Relaxed structures: Pnma LaInO3(100) on P4mm BaTiO3(110)

1 cell of LaInO3(100) on 2 of BaTiO3(110), with [001] along [1-10]; the film is strained by −1.8% and −1.8% in the plane and +1.8% along its normal. The learned potential PET-MAD placed the film on the substrate, for up to three pairs of terminations. DFT then relaxed up to 6 Å on each side of the interface, with the rest of the substrate held and the rest of the film rigid, and the same atoms of each slab alone.

The interface (14 Ba, 14 In, 14 La, 84 O and 14 Ti atoms), relaxed in r2SCAN+rVV10:
140
Lattice="0 5.6231 0 -8.0758 0 0 0 0 53.76" pbc="T T F"
O -6.103 1.396 6.911
O -2.065 1.396 6.911
Ba -4.04 5.618 7.932
Ba -0.002 5.618 7.932
O -4.111 2.929 8.094
O -0.073 2.929 8.094
Ti -6.017 2.592 8.175
Ti -1.979 2.592 8.175
O -6.12 4.353 9.418
O -2.082 4.353 9.418
O -6.091 1.456 9.581
O -2.053 1.456 9.581
Ba -8.06 2.79 10.931
Ba -4.022 2.79 10.931
Ti -5.972 5.542 10.887
Ti -1.935 5.542 10.887
O -4.129 5.612 10.885
O -0.091 5.612 10.885
O -6.101 1.406 12.313
O -2.063 1.406 12.313
O -6.101 4.217 12.313
O -2.063 4.217 12.313
Ba -8.063 0 13.719
Ba -4.025 0 13.719
Ti -5.989 2.812 13.719
O -4.123 2.812 13.719
Ti -1.951 2.812 13.719
O -0.085 2.812 13.719
O -6.101 1.406 15.125
O -2.063 1.406 15.125
O -6.101 4.217 15.125
O -2.063 4.217 15.125
Ti -5.989 0 16.53
O -4.123 0 16.53
Ti -1.951 0 16.53
O -0.085 0 16.53
Ba -8.063 2.812 16.53
Ba -4.025 2.812 16.53
O -6.101 1.406 17.936
O -2.063 1.406 17.936
O -6.101 4.217 17.936
O -2.063 4.217 17.936
Ba -8.063 0 19.342
Ba -4.025 0 19.342
Ti -5.989 2.812 19.342
O -4.123 2.812 19.342
Ti -1.951 2.812 19.342
O -0.085 2.812 19.342
O -6.103 1.417 20.736
O -2.069 1.403 20.738
O -6.108 4.224 20.754
O -2.062 4.211 20.756
O -0.088 0.022 22.147
Ba -8.063 2.817 22.143
Ti -5.989 5.614 22.15
Ti -1.93 0.011 22.154
Ba -4.021 2.817 22.157
O -4.136 5.612 22.155
O -6.085 1.442 23.528
O -2.081 1.408 23.524
O -2.019 4.235 23.594
O -6.15 4.274 23.58
Ba -4.032 5.614 24.896
O -0.064 2.694 24.974
Ti -6.035 2.772 24.965
Ti -1.914 2.79 24.974
O -4.141 2.975 24.99
Ba -8.069 5.606 24.996
O -5.853 1.405 26.238
O -2.312 1.444 26.242
O -6.326 3.984 26.543
O -1.849 4.014 26.525
La -4.06 2.802 27.554
O -0.032 0.628 27.721
In -6.116 0.053 27.882
In -2.02 0.066 27.879
La -0.017 2.907 28.029
O -4.068 5.136 28.006
O -5.597 1.763 29.071
O -2.55 1.755 29.083
O -6.552 4.543 29.633
O -1.582 4.539 29.623
La -4.068 0.149 30.491
O -0.028 2.206 30.478
In -6.101 2.845 30.846
In -2.032 2.846 30.846
O -4.067 3.492 31.105
La -0.032 5.569 31.16
O -5.624 1.11 32.03
O -2.513 1.108 32.029
O -6.553 3.929 32.664
O -1.574 3.923 32.663
La -4.069 2.751 33.492
O -0.034 0.671 33.57
In -6.084 0.037 33.852
In -2.046 0.038 33.853
O -4.06 5.026 34.135
La -0.024 2.946 34.209
O -5.617 1.772 35.038
O -2.517 1.777 35.039
O -6.557 4.589 35.689
O -1.58 4.583 35.69
La -4.061 0.136 36.52
O -0.023 2.215 36.593
In -6.085 2.849 36.876
In -2.047 2.85 36.877
O -4.072 3.485 37.159
La -0.031 5.562 37.235
O -5.61 1.111 38.067
O -2.517 1.119 38.066
O -6.553 3.929 38.714
O -1.574 3.923 38.714
La -4.069 2.751 39.542
O -0.034 0.671 39.62
In -6.084 0.037 39.903
In -2.046 0.038 39.903
O -4.06 5.026 40.185
La -0.024 2.946 40.26
O -5.617 1.772 41.088
O -2.517 1.777 41.089
O -6.557 4.589 41.74
O -1.58 4.583 41.74
La -4.066 0.13 42.529
O -0.03 2.241 42.716
In -6.073 2.865 42.945
In -2.065 2.865 42.943
O -4.069 3.492 43.264
La -0.031 5.533 43.326
O -5.666 1.063 44.007
O -2.47 1.065 44.012
O -6.569 3.96 44.794
O -1.572 3.959 44.798
La -4.066 2.768 45.718
O -0.032 0.428 45.831
In -5.982 0.111 45.878
In -2.155 0.111 45.881
La -0.031 2.744 46.27
O -4.069 5.009 46.289
O -5.944 1.956 46.85
O -2.195 1.951 46.857

The strained slab of Pnma LaInO3(100) alone (14 In, 14 La and 42 O atoms), relaxed in r2SCAN+rVV10:
70
Lattice="0 5.6231 0 -8.0758 0 0 0 0 33.6" pbc="T T F"
O -6.227 3.74 6.841
O -1.908 3.74 6.841
O -0.029 0.684 7.369
La -4.067 2.942 7.429
O -4.067 5.311 7.796
In -6.189 5.593 7.796
In -1.945 5.593 7.797
La -0.029 2.923 7.96
O -5.616 1.737 8.893
O -2.518 1.737 8.893
O -6.5 4.643 9.663
O -1.635 4.643 9.663
La -4.067 0.173 10.366
O -0.028 2.212 10.409
In -6.102 2.841 10.732
In -2.031 2.84 10.734
O -4.067 3.47 10.929
La -0.03 5.575 11.145
O -5.607 1.136 11.952
O -2.53 1.134 11.95
O -6.552 3.929 12.582
O -1.573 3.922 12.582
La -4.069 2.751 13.41
O -0.033 0.671 13.488
In -6.083 0.036 13.771
In -2.046 0.037 13.771
La -0.023 2.946 14.127
O -4.059 5.026 14.053
O -5.616 1.772 14.956
O -2.516 1.777 14.957
O -6.556 4.589 15.607
O -1.579 4.582 15.608
La -4.06 0.136 16.439
O -0.022 2.214 16.511
In -6.084 2.848 16.794
In -2.046 2.849 16.795
O -4.071 3.485 17.077
La -0.03 5.562 17.153
O -5.609 1.111 17.985
O -2.516 1.118 17.985
O -6.552 3.929 18.632
O -1.573 3.922 18.632
O -0.033 0.671 19.539
La -4.069 2.751 19.46
In -6.083 0.036 19.821
In -2.046 0.037 19.821
O -4.059 5.026 20.104
La -0.023 2.946 20.178
O -5.616 1.772 21.007
O -2.516 1.777 21.007
O -6.556 4.589 21.658
O -1.579 4.582 21.658
La -4.065 0.129 22.448
O -0.029 2.241 22.634
In -6.072 2.865 22.863
In -2.064 2.864 22.861
O -4.068 3.491 23.182
La -0.03 5.532 23.244
O -5.665 1.063 23.926
O -2.469 1.064 23.93
O -6.568 3.96 24.712
O -1.571 3.958 24.716
La -4.065 2.767 25.636
O -0.031 0.427 25.749
In -5.981 0.11 25.796
In -2.155 0.11 25.799
La -0.03 2.744 26.188
O -4.068 5.009 26.208
O -5.943 1.955 26.768
O -2.194 1.951 26.775
